Relaxed crystal structures

Ni3C (R-3c), relaxed in r2SCAN:
{"group": "R-3c", "cell": {"a": 4.552, "c": 12.815}, "sites": [["Ni", "18e", 0.3274, 0, 0.25], ["C", "6b", 0, 0, 0]]}

Hf3N (P6322), relaxed in r2SCAN:
{"group": "P6_322", "cell": {"a": 5.562, "c": 5.187}, "sites": [["Hf", "6g", 0.3464, 0, 0], ["N", "2c", "1/3", "2/3", 0.25]]}
